Relaxed surfaces of RuRh4 (I4/m)

Miller indices refer to the conventional cell with roughly a = 6.0 Å, c = 3.8 Å. A slab's termination, or an adsorbate's site, needn't be the most stable one. Unless it was free, the lattice is the bulk crystal's, which may come from another functional.

A (121) slab (24 Rh and 6 Ru atoms), relaxed in r2SCAN:
30
Lattice="4.6493 0 0 2.3199 6.7079 0 0 0 25.4021" pbc="T T F"
Rh 0.769 1.342 7.275
Rh 3.092 2.72 7.255
Ru 5.422 4.025 7.336
Rh 3.082 5.369 7.26
Rh 5.436 6.704 7.26
Ru 4.65 0.005 9.391
Rh 2.324 1.33 9.439
Rh 4.661 2.677 9.416
Rh 2.313 4.025 9.423
Rh 4.643 5.384 9.401
Rh 1.528 0 11.603
Rh 3.869 1.348 11.585
Ru 1.546 2.678 11.598
Rh 3.871 4.011 11.609
Rh 6.209 5.359 11.59
Rh 0.792 1.335 13.799
Rh 3.08 2.684 13.812
Rh 5.418 4.032 13.793
Ru 3.094 5.365 13.804
Rh 5.42 6.694 13.817
Rh 4.645 0.005 15.963
Ru 2.319 1.33 16.011
Rh 4.646 2.659 16.001
Rh 2.327 4.018 15.979
Rh 4.628 5.366 15.986
Rh 3.853 1.338 18.142
Rh 1.558 2.674 18.142
Ru 3.867 4.018 18.066
Rh 6.197 5.323 18.147
Rh 3.87 6.701 18.127

A (231) slab (28 Rh and 7 Ru atoms), relaxed in r2SCAN:
35
Lattice="4.6493 0 0 -0.7828 9.6411 0 0 0 24.7974" pbc="T T F"
Rh 3.903 2.841 7.338
Rh 1.537 1.597 7.611
Ru 3.876 0.335 7.953
Rh 0.76 8.663 8.168
Rh 3.087 7.356 8.494
Rh 0.791 6.046 8.771
Rh 3.079 4.728 9.058
Ru 0.786 3.448 9.305
Rh 3.093 2.139 9.642
Rh 0.755 0.791 9.983
Rh 2.326 9.115 10.282
Rh -0.013 7.805 10.613
Ru 2.313 6.508 10.876
Rh -0.01 5.211 11.154
Rh 2.306 3.908 11.5
Rh 0.03 2.601 11.77
Rh 2.34 1.288 12.092
Ru 0 0 12.399
Rh 1.526 8.353 12.705
Rh 3.837 7.04 13.027
Rh 1.561 5.733 13.297
Rh 3.877 4.43 13.643
Ru 1.553 3.133 13.922
Rh 3.88 1.836 14.185
Rh 1.54 0.526 14.515
Rh 3.111 8.85 14.814
Rh 0.774 7.502 15.155
Ru 3.08 6.193 15.492
Rh 0.787 4.913 15.739
Rh 3.075 3.595 16.027
Rh 0.78 2.285 16.303
Rh 3.106 0.978 16.629
Ru -0.009 9.307 16.845
Rh 2.33 8.045 17.187
Rh -0.036 6.8 17.46

A (110) slab (16 Rh and 4 Ru atoms), relaxed in r2SCAN:
20
Lattice="3.7922 0 0 1.8961 4.2451 0 0 0 30.5558" pbc="T T F"
Rh 3.792 0.839 7.351
Rh 1.896 2.568 8.142
Ru 3.792 4.235 8.869
Rh 3.792 1.716 9.755
Rh 1.896 3.427 10.634
Rh 1.896 0.826 11.444
Rh 3.792 2.536 12.322
Ru 1.896 4.233 13.151
Rh 1.896 1.69 13.978
Rh 3.792 3.413 14.86
Rh 3.792 0.832 15.695
Rh 1.896 2.555 16.577
Ru 1.896 0.012 17.405
Rh 3.792 1.709 18.234
Rh 1.896 3.419 19.112
Rh 1.896 0.818 19.921
Rh 3.792 2.529 20.801
Ru 3.792 0.01 21.687
Rh 1.896 1.677 22.414
Rh 3.792 3.406 23.205

A (101) slab (20 Rh and 5 Ru atoms), relaxed in r2SCAN:
25
Lattice="4.6493 0 0 0.7733 4.5845 0 0 0 29.7945" pbc="T T F"
Rh 4.657 2.361 7.348
Rh 2.339 1.149 7.929
Ru 4.644 0.014 8.527
Rh 3.069 3.422 9.108
Rh 0.761 2.235 9.771
Rh 3.127 1.036 10.418
Rh 1.563 4.436 11.056
Ru 3.879 3.268 11.699
Rh 1.554 2.107 12.332
Rh 3.855 0.92 12.963
Rh 2.335 4.326 13.614
Rh 4.649 3.131 14.241
Ru 2.329 1.969 14.897
Rh 4.659 0.807 15.553
Rh 3.098 4.198 16.18
Rh 0.804 3.019 16.832
Rh 3.104 1.832 17.463
Ru 0.78 0.671 18.095
Rh 3.869 4.088 18.739
Rh 1.532 2.902 19.376
Rh 3.898 1.704 20.023
Rh 1.59 0.517 20.686
Ru 4.664 3.925 21.268
Rh 2.32 2.79 21.865
Rh 4.651 1.578 22.446
